Relaxed structures: HfN on Ga2AsP(001)

The contact is strained to fit the semiconductor's face, in one or more orientations, and the learned potential PET-MAD chose the terminations. DFT then relaxed each cell, with the semiconductor's middle held.

A periodic cell with two interfaces (As25Ga45Hf47N48P25), relaxed in r2SCAN:
190
Lattice="-7.8608 3.9307 0 -3.9304 -7.8615 0 -2.88 3.8168 41.7979" pbc="T T T"
As -3.93 -5.896 1.39
As -7.861 -1.965 1.39
As -3.93 -1.965 1.39
As -7.861 1.965 1.39
As -3.93 1.965 1.39
Ga -5.896 -5.896 2.83
Ga -9.826 -1.965 2.83
Ga -5.896 -1.965 2.83
Ga -1.965 -1.965 2.83
Ga -5.896 1.965 2.83
P -9.826 -3.931 4.172
P -5.896 -3.931 4.172
P -9.826 0 4.172
P -5.896 0 4.172
P -1.965 0 4.172
Ga -7.861 -3.931 5.513
Ga -3.93 -3.931 5.513
Ga -7.861 0 5.513
Ga -3.93 0 5.513
Ga -7.861 3.931 5.513
As -3.933 -5.883 6.948
As -7.871 -1.965 6.934
As -3.92 -1.977 6.944
As -7.882 1.963 6.949
As -3.92 1.967 6.975
Ga -5.9 -2.018 8.344
Ga -5.869 -5.9 8.422
Ga -1.975 -1.982 8.413
Ga -9.828 -1.897 8.378
Ga -5.92 1.976 8.377
P -5.913 -0.052 9.641
P -9.842 -3.858 9.673
P -1.963 -0.031 9.748
P -5.854 -3.928 9.752
P -9.807 0.015 9.822
Ga -7.878 -3.862 10.996
Ga -3.989 -0.037 11.004
Ga -7.778 -0.067 11.102
Ga -7.831 3.989 11.071
Ga -3.908 -3.931 11.205
As -4.475 1.991 12.332
As -7.005 1.962 12.442
As -4.641 -5.926 12.486
As -7.841 -2.035 12.572
As -3.863 -1.862 12.565
Hf -5.821 -1.967 14.584
Hf -7.772 3.954 14.602
Hf -4.825 -4.969 15.045
Hf -2.908 -1.041 15.047
Hf -3.856 1.963 15.039
Hf -8.721 -2.904 15.059
Hf -9.751 -0.016 15.13
Hf -6.822 1.035 15.11
N -6.764 -3.917 15.158
N -3.906 -3.002 15.246
N -10.711 -2.015 15.244
N -4.879 -0.029 15.185
N -1.886 0.91 15.199
N -8.777 2.009 15.189
N -5.836 3.02 15.21
N -7.728 -0.943 15.259
N -9.751 -0.009 17.235
N -3.858 1.962 17.245
N -4.837 -4.943 17.333
N -8.753 -2.942 17.341
N -2.891 -1.002 17.325
N -6.803 0.998 17.345
Hf -6.793 -3.943 17.449
Hf -4.841 -0.003 17.438
Hf -1.907 0.958 17.436
Hf -5.811 2.962 17.437
Hf -3.875 -2.966 17.451
Hf -10.732 -1.987 17.46
N -5.821 -1.97 17.462
Hf -7.764 -0.977 17.454
Hf -8.779 1.976 17.458
N -7.786 3.926 17.454
Hf -9.752 -0.003 19.626
Hf -3.859 1.952 19.622
Hf -4.84 -4.923 19.683
Hf -8.77 -2.954 19.684
Hf -2.881 -0.99 19.674
Hf -6.801 0.976 19.678
N -6.801 -3.929 19.807
N -10.741 -1.981 19.815
Hf -5.818 -1.969 19.771
N -8.764 1.972 19.814
Hf -7.791 3.925 19.78
N -3.871 -2.947 19.868
N -7.773 -0.998 19.868
N -4.843 -0.014 19.864
N -1.885 0.974 19.857
N -5.832 2.942 19.851
N -8.768 -2.961 22.024
N -12.708 -0.989 22.031
N -9.754 -0.009 22.013
N -6.822 0.976 22.023
N -3.858 1.958 22.027
N -10.726 2.927 22.021
Hf -6.809 -3.943 22.056
Hf -10.742 -1.985 22.072
N -5.833 -1.995 22.056
Hf -8.77 1.957 22.061
N -7.793 3.911 22.061
Hf -7.782 -0.988 22.161
Hf -4.849 -0.021 22.184
Hf -11.727 0.982 22.166
Hf -5.82 2.924 22.157
Hf -9.762 4.895 22.163
N -6.811 -3.956 24.276
N -10.734 -1.968 24.335
N -8.779 1.943 24.286
Hf -5.856 -1.974 24.449
Hf -7.764 3.919 24.433
Hf -8.781 -2.948 24.453
Hf -12.701 -1.018 24.465
N -7.811 -0.977 24.501
Hf -9.783 -0.019 24.469
N -11.743 0.97 24.496
Hf -6.809 0.98 24.477
Hf -3.834 1.953 24.508
Hf -10.733 2.93 24.485
N -5.8 2.93 24.514
N -9.744 4.883 24.517
N -4.837 -0.002 24.592
N -8.542 -3.028 26.564
N -12.935 -0.924 26.631
N -9.741 0.195 26.566
N -7.816 3.7 26.565
N -5.893 -1.974 26.651
Hf -11.76 0.839 26.745
N -6.808 0.981 26.709
N -3.813 1.932 26.674
N -10.73 2.918 26.688
Hf -7.979 -0.987 26.799
Hf -5.805 3.077 26.811
Hf -9.564 4.891 26.816
Hf -4.85 -0.024 26.926
Hf -6.835 -3.918 27.423
Hf -8.781 1.947 27.397
P -8.62 -0.053 29.238
P -8.943 3.881 29.246
P -12.666 0.855 29.347
P -4.863 3.182 29.309
P -4.86 -0.802 29.489
Ga -6.867 3.848 30.476
Ga -6.908 -3.997 30.64
Ga -10.616 0.013 30.56
Ga -6.832 -0.138 30.712
Ga -10.733 3.726 30.708
As -10.765 -2.037 31.94
As -6.8 1.906 32.037
As -2.862 1.851 32.031
As -6.881 -2.093 32.144
As -10.673 1.823 32.184
Ga -8.864 -2.078 33.508
Ga -12.711 1.819 33.52
Ga -4.841 1.89 33.474
Ga -8.761 5.774 33.463
Ga -8.701 1.843 33.556
P -12.704 -0.141 34.848
P -4.845 -0.102 34.821
P -8.759 3.83 34.849
P -8.775 -0.127 34.866
P -4.859 3.824 34.852
Ga -6.81 -4.045 36.188
Ga -10.741 -0.114 36.188
Ga -6.81 -0.114 36.188
Ga -10.741 3.817 36.188
Ga -6.81 3.817 36.188
As -10.741 -2.079 37.627
As -6.81 -2.079 37.627
As -10.741 1.851 37.627
As -6.81 1.851 37.627
As -10.741 5.782 37.627
Ga -8.776 -2.079 39.067
Ga -12.706 1.851 39.067
Ga -8.776 1.851 39.067
Ga -4.845 1.851 39.067
Ga -8.776 5.782 39.067
P -12.706 -0.114 40.408
P -8.776 -0.114 40.408
P -4.845 -0.114 40.408
P -8.776 3.817 40.408
P -4.845 3.817 40.408
Ga -6.81 -4.045 41.749
Ga -10.741 -0.114 41.749
Ga -6.81 -0.114 41.749
Ga -10.741 3.817 41.749
Ga -6.81 3.817 41.749

A periodic cell with two interfaces (As15Ga29Hf26N30P12), relaxed in r2SCAN:
112
Lattice="3.9304 3.9307 0 -7.8608 3.9307 0 -4.0072 1.8571 41.0328" pbc="T T T"
As -3.93 1.965 1.39
As 0 1.965 1.39
As -3.93 5.896 1.39
Ga -1.965 1.965 2.83
Ga -5.896 5.896 2.83
Ga -1.965 5.896 2.83
P -5.896 3.931 4.172
P -1.965 3.931 4.172
P 1.965 3.931 4.172
Ga -7.861 3.931 5.513
Ga -3.93 3.931 5.513
Ga 0 3.931 5.513
As -3.941 1.966 6.96
As -0.024 1.973 6.953
As -3.923 5.889 6.954
Ga -1.987 1.991 8.407
Ga -5.906 5.894 8.354
Ga -1.966 5.875 8.413
P -5.943 3.946 9.711
P 1.979 3.919 9.701
P -1.982 3.93 9.802
Ga -7.885 3.934 11.08
Ga 0.072 3.878 11.074
Ga -4.035 3.993 11.086
As -3.949 1.961 12.426
As -0.027 1.917 12.597
As -3.967 5.962 12.601
Ga -2.072 2.723 13.729
Ga -1.92 5.181 13.716
Ga -5.937 5.883 14.085
N -4.772 4.822 15.618
N -6.908 7.017 15.612
N -2.28 2.345 15.664
N -1.53 5.534 15.652
N -7.797 3.958 15.767
Hf -2.929 4.202 16.497
Hf 0.314 4.913 16.511
Hf -6.012 3.427 16.56
Hf -8.316 5.744 16.586
Hf -5.15 6.607 16.748
N -4.125 2.914 17.98
N -0.962 3.688 17.987
N -3.328 6.002 18.022
N -5.729 8.426 18.024
N -6.489 5.259 18.076
Hf -2.285 2.375 19.294
Hf -4.644 4.721 19.334
Hf -1.506 5.517 19.295
Hf -7.02 7.105 19.342
Hf -7.791 3.967 19.369
N -5.956 3.41 20.57
N -2.818 4.204 20.561
N 0.306 5.002 20.574
N -8.335 5.786 20.587
N -5.185 6.554 20.578
Hf -6.501 5.238 21.849
Hf -4.138 2.892 21.854
Hf -1.006 3.659 21.863
Hf -3.35 6.037 21.863
Hf -5.725 8.398 21.877
N -2.304 2.36 23.169
N -7.846 3.946 23.164
N -4.672 4.708 23.155
N -1.506 5.481 23.159
N -7.04 7.088 23.171
Hf -6.014 3.389 24.39
Hf -2.854 4.179 24.42
Hf -5.207 6.514 24.41
Hf 0.327 5.002 24.47
Hf -8.339 5.776 24.467
N -4.12 2.867 25.733
N -6.512 5.278 25.735
N -3.382 6.018 25.654
N -1.027 3.65 25.757
N -5.738 8.359 25.75
Hf -7.819 3.995 27.009
Hf -4.754 4.624 26.979
Hf -1.481 5.495 27.055
Hf -2.294 2.472 27.296
Hf -6.933 7.112 27.256
N -6.127 3.275 28.119
N -2.915 4.333 28.114
N 0.289 5.022 28.106
N -8.284 5.762 28.09
N -5.068 6.479 28.159
Hf -3.484 6.024 29.369
Ga -3.309 1.757 30.076
Ga -8.661 5.755 30.059
As -4.019 3.901 31.138
As -7.945 7.698 31.343
As -4.02 7.719 31.349
Ga -5.919 3.853 32.696
Ga -2.116 3.869 32.717
Ga -5.98 7.688 32.795
P -9.913 5.795 34.061
P -5.959 5.755 34.117
P -2.045 5.816 34.072
Ga -7.938 5.788 35.423
Ga -4.007 5.788 35.423
Ga -0.077 5.788 35.423
As -4.007 3.822 36.862
As -7.938 7.753 36.862
As -4.007 7.753 36.862
Ga -5.972 3.822 38.302
Ga -2.042 3.822 38.302
Ga -5.972 7.753 38.302
P -9.903 5.788 39.643
P -5.972 5.788 39.643
P -2.042 5.788 39.643
Ga -4.007 1.857 40.984
Ga -7.938 5.788 40.984
Ga -4.007 5.788 40.984

A periodic cell with two interfaces (As20Ga45Hf42N45P25), relaxed in r2SCAN:
177
Lattice="3.9304 3.9307 0 -11.7912 7.8615 0 -3.3764 -0.7899 38.7162" pbc="T T T"
As 0 1.965 1.39
As -7.861 5.896 1.39
As -3.93 5.896 1.39
As 0 5.896 1.39
As -7.861 9.827 1.39
Ga -1.965 1.965 2.83
Ga -5.896 5.896 2.83
Ga -1.965 5.896 2.83
Ga -9.826 9.827 2.83
Ga -5.896 9.827 2.83
P -5.896 3.931 4.172
P -1.965 3.931 4.172
P 1.965 3.931 4.172
P -9.826 7.861 4.172
P -5.896 7.861 4.172
Ga -3.93 3.931 5.513
Ga 0 3.931 5.513
Ga -11.791 7.861 5.513
Ga -7.861 7.862 5.513
Ga -3.93 7.862 5.513
As 0.01 1.965 6.934
As -7.84 5.895 6.936
As -3.961 5.896 6.948
As -0.017 5.901 6.977
As -7.838 9.822 6.993
Ga -1.937 1.905 8.364
Ga -9.75 5.848 8.414
Ga -5.912 5.913 8.407
Ga -2.023 5.992 8.386
Ga -9.847 9.848 8.397
P -1.933 3.931 9.672
P -9.838 7.859 9.713
P -5.963 4.014 9.813
P -5.843 7.798 9.809
P 1.983 3.925 9.892
Ga -0.09 5.101 10.769
Ga -3.908 3.552 10.906
Ga -7.884 8.402 10.898
Ga -11.637 6.924 10.97
Ga -3.938 7.761 11.311
Hf -0.13 2.5 11.558
N -0.524 4.324 12.635
N -1.403 1.474 12.781
N -3.669 3.614 12.821
N -8.815 4.878 12.777
N -2.862 6.725 12.761
N -8.033 7.973 12.8
N -10.325 10.128 12.798
N -5.851 5.81 12.913
N -11.138 7.108 12.865
Hf -4.992 2.273 13.802
Hf -4.092 5.397 13.804
Hf -9.323 6.658 13.754
Hf -6.242 7.576 13.804
Hf -1.93 3.193 13.948
Hf 1.23 4.123 13.925
Hf -8.531 9.73 13.881
Hf -7.065 4.55 13.965
Hf -11.516 8.813 14.067
N -3.242 1.868 15.243
N -2.332 4.961 15.239
N -0.174 2.757 15.303
N -5.378 4.035 15.26
N -7.608 6.245 15.28
N -4.537 7.105 15.307
N -12.836 7.511 15.298
N -9.726 8.394 15.269
N -6.698 9.277 15.257
Hf -3.631 3.624 16.549
Hf -1.485 1.425 16.626
Hf -0.567 4.494 16.616
Hf -8.902 4.924 16.637
Hf -5.832 5.802 16.629
Hf -2.76 6.657 16.598
Hf -11.066 7.125 16.597
Hf -8.021 7.971 16.599
Hf -10.193 10.188 16.613
N -4.947 2.327 17.921
N -1.881 3.203 17.931
N 1.175 4.06 17.932
N -7.123 4.482 17.906
N -4.068 5.373 17.933
N -9.33 6.691 17.93
N -6.273 7.548 17.922
N -11.485 8.869 17.939
N -8.437 9.739 17.938
Hf -3.178 1.89 19.228
Hf -0.105 2.773 19.236
Hf -7.558 6.253 19.236
Hf -4.521 7.162 19.242
Hf -6.656 9.302 19.248
Hf -5.39 4.074 19.257
Hf -2.319 4.932 19.264
Hf -12.815 7.583 19.263
Hf -9.733 8.425 19.29
N -3.619 3.661 20.529
N -2.73 6.687 20.532
N -1.431 1.454 20.57
N -0.575 4.503 20.562
N -8.908 4.935 20.613
N -5.816 5.815 20.573
N -11.002 7.163 20.57
N -8.004 8.007 20.582
N -10.144 10.186 20.573
Hf -4.874 2.397 21.902
Hf -1.935 3.149 21.895
Hf 1.124 3.987 21.931
Hf -7.191 4.411 21.921
Hf -3.977 5.403 21.908
Hf -6.342 7.466 21.939
Hf -11.42 8.908 21.938
Hf -8.36 9.862 21.871
Hf -9.27 6.66 22.008
N -5.34 4.139 22.954
N -12.764 7.656 23.023
N -2.227 4.979 23.063
N -9.64 8.543 23.104
N -0.227 2.786 23.24
N -4.588 7.067 23.221
N -3.171 1.805 23.281
N -10.647 5.336 23.317
N -7.499 6.15 23.337
Hf -1.407 1.369 24.383
Hf -5.695 5.584 24.393
Hf -0.816 4.717 24.453
Hf -8.946 4.91 24.478
Hf -8.47 8.844 24.683
P -5.351 3.155 25.93
P -13.201 7.03 26.05
P -9.218 6.937 26.226
P -1.445 3.079 26.338
P -5.412 7.168 26.402
Ga -7.171 3.131 27.47
Ga 0.612 3.108 27.541
Ga -3.534 3.177 27.478
Ga -11.269 7.075 27.494
Ga -7.359 7.043 27.708
As -3.386 1.189 28.937
As -7.286 5.035 29.029
As -3.39 5.113 28.959
As -11.23 9.013 28.981
As -7.333 9.076 29.02
Ga -1.434 1.19 30.392
Ga -9.273 5.088 30.426
Ga -5.322 5.109 30.438
Ga -1.411 5.082 30.388
Ga -9.287 9.041 30.449
P -5.335 3.123 31.758
P -1.412 3.138 31.763
P -13.212 7.088 31.764
P -9.268 7.062 31.77
P -5.346 7.067 31.782
Ga -7.307 3.141 33.107
Ga -3.376 3.141 33.107
Ga 0.554 3.141 33.107
Ga -11.237 7.072 33.107
Ga -7.307 7.072 33.107
As -3.376 1.176 34.545
As -11.237 5.106 34.545
As -7.307 5.106 34.545
As -3.376 5.106 34.545
As -11.237 9.037 34.545
Ga -5.342 1.176 35.985
Ga -1.411 1.175 35.985
Ga -9.272 5.106 35.985
Ga -5.342 5.106 35.985
Ga -9.272 9.037 35.985
P -5.342 3.141 37.327
P -1.411 3.141 37.327
P -13.202 7.072 37.327
P -9.272 7.072 37.327
P -5.342 7.072 37.327
Ga -7.307 3.141 38.668
Ga -3.376 3.141 38.668
Ga 0.554 3.141 38.668
Ga -11.237 7.072 38.668
Ga -7.307 7.072 38.668
